Relaxed surfaces of Ru7MgTi6 (R-3)

Miller indices refer to the conventional cell with roughly a = 11.5 Å, c = 5.3 Å. A slab's termination, or an adsorbate's site, needn't be the most stable one. Unless it was free, the lattice is the bulk crystal's, which may come from another functional.

A (11-20) slab (4 Mg, 28 Ru and 24 Ti atoms), relaxed in r2SCAN:
56
Lattice="5.3209 0 0 -1.7736 13.2315 0 0 0 26.1588" pbc="T T F"
Mg -0.002 0.073 7.218
Ru 0.908 13.159 7.613
Ti -0.052 4.241 8.33
Ru -0.879 10.831 8.33
Ti 1.777 10.919 8.273
Ru 2.749 4.201 8.374
Ti 3.517 1.841 8.961
Ru 0.833 1.951 9.029
Ti -0.008 8.489 8.987
Ru 2.606 8.545 9.102
Ru 0.833 6.134 9.8
Ti 3.48 6.178 9.753
Ti -0.054 12.774 9.783
Ru 2.659 12.75 9.868
Ti 1.84 3.773 10.648
Ru 4.476 3.8 10.608
Ru 0.899 10.405 10.595
Ti 3.581 10.376 10.651
Ru 2.659 1.397 11.41
Ru -0.868 7.999 11.397
Ti -0.021 1.446 11.468
Ti 1.762 8.054 11.454
Ti -0.021 5.647 12.247
Ru 2.659 5.729 12.227
Ru -0.893 12.327 12.263
Ti 1.755 12.259 12.259
Ru 0.89 3.322 13.084
Mg 3.547 3.315 13.085
Mg 0 9.916 13.074
Ru 2.658 9.91 13.075
Ru 4.44 0.905 13.895
Ti 1.792 0.972 13.9
Ru 0.888 7.502 13.932
Ti 3.568 7.584 13.912
Ti 1.786 5.177 14.705
Ru 0.889 11.835 14.749
Ti 3.568 11.786 14.691
Ru 4.415 5.232 14.762
Ti -0.034 2.855 15.508
Ti 1.708 9.459 15.51
Ru 2.648 2.826 15.564
Ru -0.928 9.432 15.551
Ru 0.889 0.481 16.291
Ti 3.601 0.458 16.376
Ti 0.067 7.053 16.405
Ru 2.714 7.097 16.359
Ru 0.941 4.687 17.056
Ru 2.714 11.28 17.129
Ti 3.555 4.743 17.172
Ti 0.031 11.39 17.198
Ru 4.426 2.401 17.829
Ru 0.799 9.03 17.785
Ti 3.599 8.991 17.829
Ti 1.77 2.313 17.886
Ru 2.639 0.072 18.545
Mg 3.549 13.158 18.941

A (11-20) slab (2 Mg, 14 Ru and 12 Ti atoms), relaxed in r2SCAN with the first 12 atoms held:
28
Lattice="5.3209 0 0 1.7736 6.6157 0 0 0 25.3386" pbc="T T F"
Ru 4.442 3.793 10.578
Ti 1.806 3.762 10.652
Ru 2.652 1.384 11.408
Ti 5.289 1.433 11.472
Ru 2.652 5.717 12.249
Ti 5.289 5.637 12.259
Ru 0.887 3.308 13.079
Mg 3.547 3.308 13.079
Ru 4.442 0.899 13.91
Ti 1.806 0.979 13.9
Ti 1.806 5.183 14.686
Ru 4.442 5.232 14.75
Mg 5.324 0.096 7.217
Ru 4.466 6.533 7.604
Ru 2.637 4.239 8.306
Ti 5.315 4.262 8.267
Ti 3.51 1.846 8.956
Ru 0.842 1.928 9.042
Ti 3.491 6.158 9.77
Ru 6.2 6.128 9.864
Ru 2.641 2.826 15.542
Ti 5.281 2.861 15.493
Ru 0.958 0.495 16.344
Ti 3.639 0.449 16.392
Ru 6.293 4.683 17.049
Ti 3.578 4.769 17.165
Ti 1.832 2.342 17.813
Ru 4.347 2.448 17.763

A (10-10) slab (4 Mg, 28 Ru and 24 Ti atoms), relaxed in r2SCAN:
56
Lattice="5.3209 0 0 0 11.4588 0 0 0 27.4894" pbc="T T F"
Ti 1.76 9.841 7.575
Ru 4.271 9.888 7.583
Ti 3.561 0.807 7.878
Ru 0.884 0.789 8.003
Ru 2.709 3.161 8.422
Ti 5.314 3.255 8.401
Mg 1.811 5.798 8.473
Ru 4.481 5.698 8.904
Ti 3.582 8.135 9.24
Ru 0.906 8.246 9.286
Ru 2.623 10.636 9.748
Ti 5.261 10.645 9.799
Ti 1.805 1.62 10.233
Ru 4.447 1.662 10.195
Ti 3.49 4.152 10.624
Ru 0.884 4.069 10.69
Ti 0.043 6.51 11.073
Ru 2.644 6.544 11.159
Ru 4.423 8.945 11.608
Ti 1.788 9.014 11.646
Mg 3.541 0 12.135
Ru 0.877 11.455 12.121
Ti 5.288 2.443 12.546
Ru 2.648 2.501 12.58
Ru 4.428 4.897 12.974
Ti 1.753 4.913 13.069
Ti 3.58 7.335 13.496
Ru 0.896 7.402 13.465
Ru 2.651 9.786 14.025
Ti 5.288 9.853 13.993
Ti 1.794 0.816 14.421
Ru 4.44 0.833 14.515
Ru 0.899 3.228 14.909
Ti 3.581 3.286 14.944
Mg 0.006 5.73 15.354
Ru 2.67 5.734 15.368
Ti 1.76 8.174 15.844
Ru 4.445 8.243 15.882
Ru 0.903 10.644 16.331
Ti 3.505 10.678 16.417
Ru 2.663 1.66 16.799
Ti 0.057 1.577 16.865
Ti 1.743 4.109 17.256
Ru 4.421 4.068 17.295
Ti 3.607 6.543 17.69
Ru 0.924 6.552 17.741
Ru 2.641 8.942 18.203
Ti 5.287 9.053 18.25
Ru 4.388 0.031 18.585
Mg 1.737 11.39 19.017
Ti 3.554 2.474 19.088
Ru 0.839 2.569 19.068
Ru 2.664 4.941 19.486
Ti 5.307 4.923 19.612
Ti 1.787 7.347 19.915
Ru 4.598 7.301 19.906

A (10-11) slab (6 Mg, 42 Ru and 36 Ti atoms), relaxed in r2SCAN:
84
Lattice="6.8494 0 0 -1.3779 12.5586 0 0 0 28.7681" pbc="T T F"
Mg -1.301 12.54 7.274
Ru 3.408 3.689 7.928
Ru -0.684 9.871 7.912
Ti 4.064 1.248 8.13
Ti -0.003 7.498 8.167
Ru 0.671 4.926 8.54
Ru 3.402 11.239 8.486
Ti 1.38 2.433 8.739
Ti 4.085 8.664 8.684
Ru 0.736 12.498 9.036
Ru 4.844 6.212 9.077
Ti 5.473 3.644 9.37
Ti 1.343 9.924 9.373
Ru 6.151 1.107 9.621
Ru 2.037 7.352 9.648
Ti 2.733 4.828 10.009
Ti 5.449 11.078 9.964
Ru 3.376 2.243 10.367
Ru -0.742 8.506 10.373
Ti 0.004 5.998 10.739
Ti 2.757 12.284 10.717
Ru 0.719 3.46 11.046
Ru 3.444 9.731 11.019
Ti 1.335 0.895 11.383
Ti 4.069 7.187 11.382
Ru 4.78 4.676 11.697
Ru 0.667 10.959 11.68
Mg 5.475 2.095 12.031
Mg 1.357 8.376 12.032
Ru 2.061 5.796 12.402
Ru 4.793 12.073 12.38
Ti 2.763 3.287 12.706
Ti 5.498 9.575 12.692
Ru 3.378 0.728 13.059
Ru -0.737 7.01 13.064
Ti -0.023 4.453 13.379
Ti 2.71 10.739 13.365
Ru 0.712 1.946 13.742
Ru 3.446 8.235 13.735
Ti 4.106 5.684 14.095
Ti -0.008 11.962 14.093
Ru 4.784 3.151 14.387
Ru 0.668 9.438 14.382
Ti 5.459 0.627 14.675
Ti 1.345 6.905 14.673
Ru 2.005 4.354 15.033
Ru 4.739 10.643 15.026
Ti 2.741 1.85 15.403
Ti 5.475 8.136 15.389
Ru 6.188 5.579 15.704
Ru 2.073 11.861 15.709
Ti -0.047 3.014 16.077
Ti 2.688 9.302 16.062
Ru 0.659 0.516 16.388
Ru 3.391 6.793 16.367
Mg 4.094 4.213 16.736
Mg -0.024 10.494 16.738
Ru 4.784 1.63 17.088
Ru 0.671 7.913 17.072
Ti 1.382 5.402 17.386
Ti 4.117 11.694 17.385
Ru 2.007 2.858 17.75
Ru 4.733 9.13 17.722
Ti 5.447 6.591 18.029
Ti 2.694 0.305 18.051
Ru 6.193 4.084 18.395
Ru 2.076 10.346 18.401
Ti 0.002 1.511 18.804
Ti 2.718 7.761 18.759
Ru 3.415 5.237 19.12
Ru -0.699 11.482 19.147
Ti 4.108 2.665 19.395
Ti -0.021 8.945 19.398
Ru 4.716 0.091 19.732
Ru 0.607 6.377 19.691
Ti 4.071 10.156 20.029
Ti 1.367 3.925 20.084
Ru 4.78 7.663 20.228
Ru 2.05 1.35 20.283
Ti 5.454 5.091 20.601
Ti 1.388 11.341 20.638
Ru 2.044 8.9 20.84
Ru 6.136 2.718 20.856
Mg 6.752 0.049 21.494

A (3-2-12) slab (5 Mg, 35 Ru and 30 Ti atoms), relaxed in r2SCAN:
70
Lattice="7.5067 0 0 2.5144 12.3812 0 0 0 23.4627" pbc="T T F"
Mg 7.509 10.613 7.122
Ti 2.463 1.772 7.419
Ti 7.506 5.299 7.419
Ru 4.939 1.008 7.514
Ru 7.491 2.638 7.529
Ti 4.979 3.565 7.521
Ru 2.441 4.374 7.484
Ru 5.065 6.227 7.476
Ti 2.545 7.013 7.486
Ru 7.598 7.836 7.499
Ti 5.017 8.855 7.472
Ru 2.593 9.626 7.501
Ru 4.919 11.583 7.512
Ti 9.998 12.372 7.463
Ru 1.259 0.907 9.546
Ti 6.252 7.043 9.548
Ti 8.737 8.875 9.492
Ru 8.757 11.491 9.526
Ti 6.285 12.354 9.492
Ti 6.257 1.751 9.593
Ru 3.739 2.625 9.602
Ti 1.268 3.558 9.572
Ru 6.284 4.408 9.573
Mg 3.752 5.299 9.601
Ru 8.736 6.186 9.589
Ru 3.772 7.983 9.568
Ru 6.251 9.713 9.559
Ti 3.748 10.621 9.573
Mg 0 0 11.731
Ru 4.956 0.904 11.744
Ti 2.469 1.729 11.732
Ru 7.493 2.699 11.744
Ti 4.967 3.55 11.736
Ru 5.011 6.191 11.731
Ti 2.521 7.068 11.689
Ru 7.543 7.984 11.68
Ti 5.054 8.831 11.727
Ru 2.528 9.682 11.719
Ti 7.553 10.652 11.731
Ru 5.065 11.478 11.718
Ru 2.478 4.397 11.783
Ti 7.5 5.314 11.774
Ru 1.264 0.89 13.937
Ti 6.273 1.76 13.89
Ru 3.77 2.669 13.904
Ru 6.249 4.399 13.895
Ti 3.769 5.338 13.915
Ru 1.285 6.196 13.874
Mg 6.269 7.082 13.862
Ru 3.737 7.973 13.89
Ti 8.754 8.823 13.89
Ru 6.282 9.756 13.861
Ti 3.764 10.63 13.87
Ru 8.762 11.474 13.917
Ti 3.736 0.028 13.971
Ti 1.284 3.507 13.971
Ti 5.042 8.816 15.942
Ru 2.53 9.744 15.934
Ru 5.082 11.373 15.948
Ti 0.023 0.009 16
Ru 5.102 0.798 15.951
Ru 7.428 2.755 15.962
Ti 5.004 3.526 15.991
Ru 2.423 4.545 15.964
Ti 7.476 5.368 15.977
Ru 4.956 6.155 15.986
Ti 2.515 7.082 16.043
Ru 7.58 8.007 15.979
Ti 7.558 10.61 16.043
Mg 2.512 1.768 16.341

A (14-50) slab (5 Mg, 35 Ru and 30 Ti atoms), relaxed in r2SCAN:
70
Lattice="5.3209 0 0 1.7736 17.5036 0 0 0 23.4485" pbc="T T F"
Mg 5.309 7.509 7.11
Ti 0.007 0.011 7.445
Ti 1.797 2.472 7.427
Ti 1.754 10.016 7.442
Ru 4.44 2.483 7.533
Ru 0.955 4.894 7.504
Ti 3.552 4.98 7.465
Ru 2.649 7.512 7.524
Ru 4.345 10.125 7.504
Ti 3.472 12.544 7.494
Ru 6.185 12.454 7.474
Ti 5.396 14.969 7.517
Ru 2.695 15.089 7.484
Ru 4.453 17.478 7.53
Ru 0.892 1.218 9.53
Ru 2.683 3.765 9.525
Ti 1.72 6.302 9.474
Ti 3.582 8.734 9.473
Ti 3.542 1.241 9.596
Ti 5.356 3.734 9.566
Ru 4.426 6.237 9.561
Ru 6.193 8.774 9.559
Ru 2.643 11.227 9.574
Ti 5.327 11.289 9.558
Mg 1.779 13.755 9.613
Ru 4.438 13.759 9.585
Ti 3.535 16.219 9.572
Ru 6.221 16.281 9.595
Mg 1.774 2.501 11.724
Ru 4.434 2.501 11.724
Ru 0.867 5.049 11.705
Ti 3.507 4.984 11.67
Ru 2.642 7.486 11.654
Ti 5.286 7.507 11.716
Ti 1.79 9.976 11.701
Ru 4.437 10.023 11.672
Ti 3.531 12.529 11.748
Ti 5.356 14.997 11.732
Ru 4.454 17.456 11.743
Ti 0.04 0.017 11.778
Ru 6.205 12.482 11.776
Ru 2.679 15.019 11.794
Mg 3.541 8.75 13.835
Ru 0.865 1.236 13.924
Ti 3.512 1.267 13.883
Ru 2.655 3.783 13.919
Ti 5.327 3.76 13.853
Ru 4.421 6.224 13.854
Ti 1.786 6.286 13.877
Ru 6.204 8.746 13.864
Ti 5.315 11.216 13.89
Ru 2.677 11.278 13.874
Ru 4.449 13.73 13.89
Ru 6.216 16.268 13.888
Ti 1.739 13.771 13.976
Ti 3.601 16.203 13.974
Ru 2.593 0.107 15.944
Ru 4.428 2.518 15.916
Ru 0.868 5.026 15.919
Ti 5.246 7.536 15.931
Ru 6.297 12.38 15.944
Ru 2.672 14.992 15.924
Ti 5.317 0.021 15.984
Ti 1.75 2.529 16.022
Ti 3.541 4.99 16.004
Ru 2.626 7.416 15.965
Ti 1.849 9.96 15.954
Ru 4.457 10.051 15.975
Ti 3.567 12.489 16.006
Mg 5.333 14.995 16.338

A (02-21) slab (6 Mg, 42 Ru and 36 Ti atoms), relaxed in r2SCAN:
84
Lattice="7.5067 0 0 2.478 14.8076 0 0 0 25.5866" pbc="T T F"
Ru 5.932 1.606 7.537
Ti 6.134 6.365 7.808
Ti 7.504 14.014 7.811
Ti 3.697 1.891 8.147
Ru 4.945 4.222 8.077
Ru 6.127 11.557 8.091
Ti 4.99 9.316 8.229
Ru 3.925 7.008 8.462
Ru 5.192 14.385 8.472
Ti 2.461 4.685 8.694
Ti 3.727 12.077 8.668
Mg 8.746 7.458 8.949
Mg 0.063 0.024 8.999
Ru 1.333 2.441 8.978
Ru 2.649 9.836 8.976
Ru 7.467 5.073 9.441
Ru 8.719 12.476 9.433
Ti 7.543 10.161 9.642
Ti 6.287 2.72 9.69
Ru 6.231 7.817 9.948
Ru 5.004 0.417 9.995
Ti 4.959 5.451 10.302
Ti 6.216 12.856 10.251
Ru 3.751 3.134 10.46
Ru 5.01 10.52 10.471
Ti 2.471 0.828 10.689
Ti 3.689 8.217 10.701
Ru 3.723 13.31 10.943
Ru 2.458 5.912 10.953
Ti 1.264 3.577 11.264
Ti 2.518 10.987 11.252
Ru 7.503 1.259 11.528
Ru 8.737 8.664 11.499
Ti 7.522 6.367 11.712
Ti 8.763 13.769 11.709
Ru 6.297 3.997 12.025
Ru 7.545 11.386 11.985
Ti 4.984 1.722 12.296
Ti 6.238 9.118 12.27
Ru 5.028 6.804 12.539
Ru 6.269 14.202 12.536
Mg 3.742 4.434 12.798
Mg 5.004 11.837 12.789
Ru 3.718 9.467 13.048
Ru 2.476 2.069 13.051
Ti 2.508 7.153 13.317
Ti 3.762 14.549 13.29
Ru 1.201 4.885 13.602
Ru 2.449 12.274 13.562
Ti 7.49 2.503 13.877
Ti 8.731 9.905 13.874
Ru 6.271 0.204 14.059
Ru 7.515 7.607 14.088
Ti 6.228 5.284 14.335
Ti 7.481 12.694 14.323
Ru 5.022 2.961 14.643
Ru 6.288 10.36 14.634
Ti 3.797 0.635 14.897
Ti 5.057 8.054 14.885
Ru 3.736 5.751 15.116
Ru 4.995 13.137 15.126
Ti 2.529 3.415 15.335
Ti 3.787 10.82 15.284
Ru 1.264 1.047 15.592
Ru 2.514 8.454 15.639
Ti 1.203 6.11 15.945
Ti 2.459 13.551 15.897
Ru 8.786 11.198 16.146
Ru 7.533 3.795 16.153
Mg 6.205 1.439 16.588
Ru 6.097 6.436 16.611
Mg 7.507 8.813 16.637
Ru 7.413 13.831 16.609
Ti 5.019 4.195 16.918
Ti 6.284 11.587 16.893
Ru 3.554 1.886 17.115
Ru 4.821 9.263 17.124
Ti 3.756 6.955 17.358
Ti 5.048 14.381 17.44
Ru 2.619 4.714 17.496
Ru 3.8 12.05 17.51
Ti 1.241 2.257 17.775
Ti 2.611 9.907 17.778
Ru 2.814 14.665 18.05

A (07-72) slab (9 Mg, 63 Ru and 54 Ti atoms), relaxed in r2SCAN:
126
Lattice="11.4588 0 0 0 14.0682 0 0 0 24.7985" pbc="T T F"
Mg 5.699 4.691 7.226
Ti 7.302 0.654 7.545
Ti 0.735 2.706 7.548
Ti 10.606 6.721 7.529
Ru 6.755 9.831 7.486
Ti 8.925 10.693 7.472
Ru 9.759 1.902 7.57
Ru 3.109 3.659 7.613
Ru 8.309 5.746 7.578
Ru 1.732 7.722 7.619
Ti 4.085 8.715 7.6
Ru 0.051 11.572 7.59
Ti 2.423 12.733 7.566
Ru 4.962 13.774 7.626
Mg 11.411 0.007 8.486
Ti 4.859 2.071 8.623
Ru 0.764 5.054 8.592
Ti 3.28 6.004 8.619
Ru 5.659 7.058 8.636
Ti 8.124 8.052 8.628
Ru 10.59 9.011 8.632
Ti 1.591 10.034 8.612
Ru 4.007 11.076 8.618
Ti 6.51 12.014 8.633
Ru 8.904 13.053 8.634
Ru 2.469 1.008 8.655
Ru 7.32 2.98 8.664
Ti 9.783 4.06 8.663
Ti 7.333 5.37 9.83
Ru 6.589 0.382 9.88
Ti 9.067 1.368 9.87
Ru 0.023 2.347 9.899
Ti 2.438 3.398 9.929
Ru 4.91 4.375 9.915
Ru 9.819 6.434 9.9
Ti 0.857 7.364 9.925
Ru 3.276 8.402 9.933
Mg 5.76 9.412 9.923
Ru 8.247 10.416 9.903
Ti 10.666 11.453 9.869
Ru 1.67 12.429 9.908
Ti 4.153 13.456 9.933
Ti 1.613 0.679 11.12
Ru 4.07 1.73 11.114
Ti 6.554 2.674 11.135
Ru 2.511 5.744 11.142
Ti 4.925 6.768 11.123
Ru 0.847 9.759 11.098
Ti 3.317 10.741 11.128
Ru 8.961 3.699 11.151
Mg 0.004 4.714 11.155
Ru 7.407 7.709 11.166
Ti 9.85 8.751 11.153
Ru 5.75 11.757 11.151
Ti 8.176 12.772 11.153
Ru 10.653 13.754 11.17
Ti 9.021 6.038 12.344
Mg 5.729 0.029 12.399
Ru 8.233 1.049 12.398
Ti 10.647 2.079 12.391
Ru 1.662 3.02 12.425
Ti 4.123 4.068 12.402
Ru 6.557 5.064 12.35
Ru 0 7.063 12.399
Ru 4.902 9.062 12.448
Ti 7.336 10.058 12.396
Ru 9.797 11.106 12.374
Ti 0.812 12.048 12.408
Ru 3.226 13.078 12.401
Ti 2.437 8.088 12.454
Ru 0.806 0.373 13.628
Ti 3.283 1.355 13.645
Ru 5.708 2.369 13.648
Ti 1.609 5.376 13.645
Ru 4.052 6.418 13.633
Mg 11.454 9.413 13.644
Ru 2.497 10.427 13.647
Ti 8.142 3.385 13.671
Ru 10.612 4.367 13.701
Ti 6.534 7.359 13.676
Ru 8.948 8.383 13.657
Ti 4.905 11.452 13.664
Ru 7.388 12.397 13.684
Ti 9.846 13.447 13.679
Ti 7.306 0.671 14.865
Ru 9.789 1.697 14.891
Ti 0.792 2.673 14.93
Ru 3.212 3.71 14.895
Mg 5.699 4.714 14.876
Ru 8.183 5.725 14.865
Ti 10.602 6.762 14.874
Ru 1.639 7.693 14.898
Ru 6.549 9.751 14.883
Ti 9.021 10.729 14.87
Ru 11.436 11.779 14.899
Ti 2.391 12.759 14.929
Ru 4.87 13.745 14.918
Ti 4.126 8.756 14.969
Ti 1.675 10.066 16.135
Ru 4.139 11.147 16.135
Ru 8.99 13.119 16.143
Ru 2.555 1.073 16.164
Ti 4.948 2.112 16.166
Ru 7.452 3.05 16.181
Ti 9.868 4.093 16.187
Ru 0.869 5.115 16.167
Ti 3.335 6.075 16.171
Ru 5.8 7.069 16.162
Ti 8.179 8.122 16.18
Ru 10.695 9.073 16.206
Ti 6.599 12.055 16.175
Mg 0.048 0.052 16.313
Ru 6.497 0.353 17.173
Ti 9.036 1.394 17.233
Ru 11.408 2.554 17.209
Ti 7.374 5.411 17.199
Ru 9.727 6.404 17.18
Ru 3.15 8.381 17.221
Ru 8.35 10.467 17.186
Ru 1.699 12.224 17.229
Ti 2.533 3.433 17.327
Ru 4.704 4.296 17.312
Ti 0.853 7.405 17.27
Ti 10.724 11.42 17.251
Ti 4.156 13.472 17.254
Mg 5.759 9.435 17.572

A (3-1-21) slab (8 Mg, 56 Ru and 48 Ti atoms), relaxed in r2SCAN:
112
Lattice="9.7006 0 0 1.9176 13.5639 0 0 0 26.9627" pbc="T T F"
Mg 0.056 0.009 7.26
Ru 2.036 1.946 7.8
Ru 2.977 8.668 7.801
Ti 3.864 3.598 8.026
Ti 4.786 10.313 7.992
Ru 5.995 5.549 8.117
Ru 6.933 12.34 8.101
Ti 6.758 0.433 8.303
Ti 7.74 7.164 8.32
Ru 8.695 2.189 8.59
Ru 9.697 8.995 8.634
Ti 0.919 4.024 8.67
Ti 1.911 10.776 8.709
Ru 2.839 5.744 8.915
Ru 3.833 12.503 8.866
Ti 3.859 0.749 9.064
Ti 4.838 7.523 9.078
Ru 5.781 2.565 9.309
Ru 6.753 9.328 9.29
Ti 7.683 4.41 9.513
Ti 8.643 11.185 9.478
Ru 9.653 6.202 9.746
Ru 10.61 12.965 9.74
Ti 0.97 1.241 9.917
Ti 1.929 7.994 9.955
Ru 2.905 3.041 10.244
Ru 3.866 9.804 10.232
Mg 4.865 4.866 10.447
Mg 5.83 11.637 10.432
Ru 7.784 13.463 10.648
Ru 6.833 6.682 10.651
Ti 7.799 1.67 10.883
Ti 8.765 8.463 10.886
Ru 9.744 3.486 11.028
Ru 10.712 10.259 11.043
Ti 1.99 5.254 11.291
Ti 2.955 12.05 11.292
Ru 2.916 0.318 11.529
Ru 3.879 7.097 11.535
Ti 4.857 2.104 11.715
Ti 5.823 8.891 11.718
Ru 6.81 3.873 11.944
Ru 7.772 10.658 11.94
Ti 8.751 5.637 12.165
Ti 9.708 12.415 12.161
Ru 9.724 0.65 12.353
Ru 10.688 7.434 12.364
Ti 1.9 2.483 12.624
Ti 2.865 9.272 12.635
Ru 3.867 4.278 12.868
Ru 4.827 11.06 12.86
Ti 5.819 6.083 13.017
Ti 6.776 12.864 13.011
Ru 6.778 1.061 13.266
Ru 7.739 7.846 13.262
Mg 8.742 2.897 13.478
Mg 9.7 9.682 13.485
Ru 1.003 4.733 13.7
Ru 1.964 11.518 13.697
Ti 2.923 6.496 13.946
Ti 3.884 13.279 13.951
Ru 3.915 1.519 14.103
Ru 4.875 8.301 14.094
Ti 5.876 3.307 14.328
Ti 6.841 10.096 14.339
Ru 7.755 5.145 14.599
Ru 8.719 11.929 14.61
Ti 8.734 0.164 14.802
Ti 9.692 6.942 14.798
Ru 0.969 1.921 15.023
Ru 1.931 8.706 15.018
Ti 2.919 3.688 15.244
Ti 3.885 10.475 15.247
Ru 4.863 5.482 15.427
Ru 5.826 12.261 15.434
Ti 5.787 0.529 15.671
Ti 6.752 7.324 15.672
Ru 7.731 2.32 15.92
Ru 8.699 9.093 15.934
Ti 9.677 4.116 16.077
Ti 10.643 10.909 16.079
Ru 1.909 5.896 16.312
Ru 2.875 12.68 16.315
Mg 2.912 0.942 16.531
Mg 3.876 7.713 16.515
Ru 4.876 2.775 16.731
Ru 5.837 9.537 16.718
Ti 6.812 4.585 17.008
Ti 7.772 11.337 17.045
Ru 8.789 6.377 17.216
Ru 9.75 13.178 17.223
Ti 9.8 1.394 17.485
Ti 10.759 8.169 17.45
Ru 1.989 3.251 17.673
Ru 2.961 10.014 17.654
Ti 3.903 5.056 17.884
Ti 4.883 11.83 17.898
Ru 5.903 6.835 18.048
Ru 4.909 0.076 18.097
Ti 6.831 1.803 18.254
Ru 8.746 3.584 18.329
Ti 7.823 8.555 18.292
Ru 9.747 10.39 18.372
Ti 1.002 5.415 18.642
Ti 1.984 12.146 18.66
Ru 2.746 7.03 18.845
Ru 1.808 0.239 18.861
Ti 4.878 8.981 18.937
Ti 3.956 2.266 18.97
Ru 5.765 3.911 19.162
Ru 6.706 10.633 19.162
Mg 8.686 12.57 19.703

A (21-31) slab (4 Mg, 28 Ru and 24 Ti atoms), relaxed in r2SCAN with the first 21 atoms held:
56
Lattice="6.8494 0 0 1.3579 9.6051 0 0 0 26.9409" pbc="T T F"
Ti 4.112 1.426 11.923
Ti 1.323 2.77 11.941
Mg 5.472 4.125 11.927
Ti 2.771 5.48 11.912
Ti 6.831 6.824 11.93
Ti 8.195 9.602 11.883
Ti 4.106 8.253 11.97
Ru 2.036 0.73 13.425
Ru 1.998 7.551 13.438
Ru 6.184 8.953 13.433
Ru 6.172 2.04 13.494
Ru 3.381 3.422 13.486
Ru 0.717 4.824 13.481
Ru 4.783 6.187 13.46
Ti 5.459 4.122 14.949
Ti 0.035 0 14.978
Ti 4.096 1.343 14.996
Ti 1.37 2.773 15.036
Ti 2.734 5.551 14.989
Ti 6.794 6.895 15.007
Mg 4.094 8.25 14.992
Ru 3.432 3.385 7.604
Ru 7.519 4.803 7.585
Ru 4.816 6.217 7.593
Ti 2.722 5.501 8.804
Mg 1.367 9.599 8.779
Ti 4.073 1.462 8.91
Ti 1.385 2.798 8.861
Ti 5.469 4.126 8.869
Ti 6.832 6.821 8.859
Ti 4.148 8.14 8.926
Ru 6.145 2.05 10.349
Ru 2.098 0.708 10.36
Ru 3.365 3.434 10.411
Ru 0.717 4.836 10.413
Ru 4.782 6.215 10.404
Ru 2.075 7.542 10.383
Ru 6.122 8.903 10.363
Ru 6.115 2.062 16.541
Ru 3.432 3.456 16.538
Ru 7.499 4.816 16.484
Ru 4.784 6.152 16.509
Ru 2.003 7.545 16.503
Ru 6.202 8.972 16.484
Ru 2.064 0.733 16.567
Ti 4.158 1.323 17.993
Ti 5.496 4.199 18.038
Ti 4.095 8.248 18.048
Ti 2.7 5.495 18.074
Ti 6.827 6.904 18.062
Ti 8.204 9.593 18.068
Mg 1.338 2.778 18.219
Ru 4.664 6.233 19.332
Ru 2.1 7.585 19.342
Ru 6.178 9.018 19.317
Ru 7.303 5.077 19.413

A (12-32) slab (5 Mg, 35 Ru and 30 Ti atoms), relaxed in r2SCAN with the first 28 atoms held:
70
Lattice="7.5067 0 0 -2.5144 12.3812 0 0 0 26.1107" pbc="T T F"
Ru 2.481 3.113 11.032
Ti 5.031 9.364 11.01
Ru 1.207 5.939 11.332
Ti 3.763 12.142 11.39
Ti 4.977 2.556 11.668
Ru 0.005 8.675 11.69
Mg 3.753 5.303 11.97
Ru -1.257 11.493 11.97
Ru -0.005 1.93 12.251
Ti 2.53 8.049 12.273
Ru 6.3 4.666 12.609
Ti 1.23 10.844 12.55
Ti 2.475 1.242 12.931
Ru 5.026 7.492 12.909
Ti 1.278 4.061 13.18
Ru 3.72 10.192 13.202
Ru 4.961 0.637 13.502
Ti 0.009 6.84 13.56
Ti -1.291 9.635 13.838
Ru 3.758 3.373 13.86
Mg 0 0 14.14
Ru 2.496 6.191 14.14
Ti 6.283 2.747 14.443
Ru 1.234 9.009 14.421
Ti 4.983 5.542 14.72
Ru 0.032 11.745 14.779
Ru 1.273 2.19 15.079
Ti 3.714 8.32 15.101
Mg 6.256 3.439 7.535
Ru 2.626 6.903 7.571
Ru 1.576 9.69 7.785
Ti 4.971 6.292 8.057
Ti 3.74 9.05 8.26
Ru 1.32 2.893 8.455
Ru -0.032 5.683 8.63
Ti 2.512 11.815 8.662
Ru -1.34 8.363 8.923
Ti 3.744 2.31 8.963
Ti 2.451 5.063 9.184
Ru 4.823 11.212 9.253
Ru 6.187 1.601 9.506
Ti 1.217 7.861 9.465
Ru 4.957 4.405 9.745
Mg -0.041 10.66 9.662
Ti 1.217 1.022 10.075
Ru 3.747 7.24 10.13
Ti -0.025 3.782 10.346
Ru 2.501 9.978 10.482
Ru 3.756 0.422 10.724
Ti -1.256 6.559 10.748
Ti 2.52 11.132 15.336
Ru 0.006 4.886 15.407
Ti 3.787 1.525 15.73
Ru -1.252 7.723 15.694
Ti 2.514 4.291 16.033
Ru 5.02 10.47 15.977
Ru 6.3 0.905 16.36
Mg 1.263 7.071 16.486
Ru 5.105 3.705 16.591
Ti 0.057 9.871 16.632
Ti 1.307 0.259 16.897
Ru 3.945 6.501 16.906
Ti 0.011 2.952 17.184
Ru 2.679 9.369 17.198
Ti 6.119 5.738 17.394
Ru 1.254 11.976 17.406
Ru 2.489 2.388 17.63
Ti 5.013 8.699 17.777
Ti 3.83 11.429 18.044
Ru -1.348 10.778 18.518
